Relaxed structures: ScBr2I

Biaxial strain was applied to ScBr2I in the (001) plane. Positive strain is tensile. Indices refer to the conventional cell of the ordered crystal (C2/m). The atoms and the rest of the lattice relaxed, so that the only stress is the imposed one.

ScBr2I (C2/m), -2.4% biaxial strain in the (001) plane, relaxed in HSE06+D3 (VASP):
{"group": "C2/m", "cell": {"a": 6.604, "b": 11.968, "c": 6.997, "beta": 104.04}, "sites": [["Br", "8j", 0.2335, 0.3214, 0.2255], ["I", "4i", 0.2236, 0, 0.2543], ["Sc", "4g", 0, 0.1697, 0]]}

ScBr2I (C2/m), -2.4% biaxial strain in the (001) plane, relaxed in rev-vdW-DF2 (VASP):
{"group": "C2/m", "cell": {"a": 6.531, "b": 11.861, "c": 6.748, "beta": 103.51}, "sites": [["Br", "8j", 0.2292, 0.324, 0.2348], ["I", "4i", 0.2291, 0, 0.2634], ["Sc", "4g", 0, 0.1693, 0]]}

ScBr2I (C2/m), -2.4% biaxial strain in the (001) plane, relaxed in r2SCAN+D3(BJ) (VASP):
{"group": "C2/m", "cell": {"a": 6.551, "b": 11.906, "c": 6.786, "beta": 103.76}, "sites": [["Br", "8j", 0.2306, 0.3231, 0.2327], ["I", "4i", 0.2279, 0, 0.2621], ["Sc", "4g", 0, 0.1693, 0]]}

ScBr2I (C2/m), -1.2% biaxial strain in the (001) plane, relaxed in HSE06+D3 (VASP):
{"group": "C2/m", "cell": {"a": 6.685, "b": 12.115, "c": 6.984, "beta": 104.97}, "sites": [["Br", "8j", 0.2384, 0.3196, 0.2258], ["I", "4i", 0.2232, 0, 0.2533], ["Sc", "4g", 0, 0.1701, 0]]}

ScBr2I (C2/m), -1.2% biaxial strain in the (001) plane, relaxed in rev-vdW-DF2 (VASP):
{"group": "C2/m", "cell": {"a": 6.61, "b": 12.006, "c": 6.747, "beta": 105.05}, "sites": [["Br", "8j", 0.237, 0.3223, 0.2355], ["I", "4i", 0.2323, 0, 0.2619], ["Sc", "4g", 0, 0.1698, 0]]}

ScBr2I (C2/m), -1.2% biaxial strain in the (001) plane, relaxed in r2SCAN+D3(BJ) (VASP):
{"group": "C2/m", "cell": {"a": 6.631, "b": 12.053, "c": 6.779, "beta": 105.12}, "sites": [["Br", "8j", 0.2376, 0.3213, 0.2335], ["I", "4i", 0.2301, 0, 0.2609], ["Sc", "4g", 0, 0.1697, 0]]}

ScBr2I (C2/m), +1.2% biaxial strain in the (001) plane, relaxed in HSE06+D3 (VASP):
{"group": "C2/m", "cell": {"a": 6.848, "b": 12.409, "c": 6.948, "beta": 106.22}, "sites": [["Br", "8j", 0.2458, 0.3158, 0.2265], ["I", "4i", 0.2188, 0, 0.2519], ["Sc", "4g", 0, 0.1708, 0]]}

ScBr2I (C2/m), +1.2% biaxial strain in the (001) plane, relaxed in rev-vdW-DF2 (VASP):
{"group": "C2/m", "cell": {"a": 6.771, "b": 12.298, "c": 6.697, "beta": 106.14}, "sites": [["Br", "8j", 0.2432, 0.3187, 0.2361], ["I", "4i", 0.2277, 0, 0.2608], ["Sc", "4g", 0, 0.1705, 0]]}

ScBr2I (C2/m), +1.2% biaxial strain in the (001) plane, relaxed in r2SCAN+D3(BJ) (VASP):
{"group": "C2/m", "cell": {"a": 6.793, "b": 12.345, "c": 6.735, "beta": 106.4}, "sites": [["Br", "8j", 0.2449, 0.3176, 0.2344], ["I", "4i", 0.2265, 0, 0.2596], ["Sc", "4g", 0, 0.1704, 0]]}

ScBr2I (C2/m), +2.4% biaxial strain in the (001) plane, relaxed in HSE06+D3 (VASP):
{"group": "C2/m", "cell": {"a": 6.929, "b": 12.557, "c": 6.927, "beta": 106.64}, "sites": [["Br", "8j", 0.2486, 0.3138, 0.2268], ["I", "4i", 0.2155, 0, 0.2514], ["Sc", "4g", 0, 0.1711, 0]]}

ScBr2I (C2/m), +2.4% biaxial strain in the (001) plane, relaxed in rev-vdW-DF2 (VASP):
{"group": "C2/m", "cell": {"a": 6.851, "b": 12.444, "c": 6.683, "beta": 106.92}, "sites": [["Br", "8j", 0.2475, 0.3168, 0.2366], ["I", "4i", 0.226, 0, 0.2605], ["Sc", "4g", 0, 0.1708, 0]]}

ScBr2I (C2/m), +2.4% biaxial strain in the (001) plane, relaxed in r2SCAN+D3(BJ) (VASP):
{"group": "C2/m", "cell": {"a": 6.873, "b": 12.492, "c": 6.714, "beta": 106.94}, "sites": [["Br", "8j", 0.2481, 0.3157, 0.2347], ["I", "4i", 0.2237, 0, 0.2594], ["Sc", "4g", 0, 0.1707, 0]]}

ScBr2I (C2/m), +2.4% biaxial strain in the (001) plane, other dimensions held, relaxed in HSE06+D3 (VASP):
{"group": "C2/m", "cell": {"a": 6.929, "b": 12.557, "c": 6.975, "beta": 105.94}, "sites": [["Br", "8j", 0.2459, 0.3138, 0.2246], ["I", "4i", 0.2123, 0, 0.2491], ["Sc", "4g", 0, 0.1711, 0]]}

ScBr2I (C2/m), +2.4% biaxial strain in the (001) plane, other dimensions held, relaxed in rev-vdW-DF2 (VASP):
{"group": "C2/m", "cell": {"a": 6.851, "b": 12.444, "c": 6.733, "beta": 105.99}, "sites": [["Br", "8j", 0.2438, 0.3167, 0.2341], ["I", "4i", 0.2218, 0, 0.2583], ["Sc", "4g", 0, 0.1707, 0]]}

ScBr2I (C2/m), +2.4% biaxial strain in the (001) plane, other dimensions held, relaxed in r2SCAN+D3(BJ) (VASP):
{"group": "C2/m", "cell": {"a": 6.873, "b": 12.492, "c": 6.768, "beta": 106.12}, "sites": [["Br", "8j", 0.2449, 0.3156, 0.2323], ["I", "4i", 0.2199, 0, 0.2571], ["Sc", "4g", 0, 0.1706, 0]]}
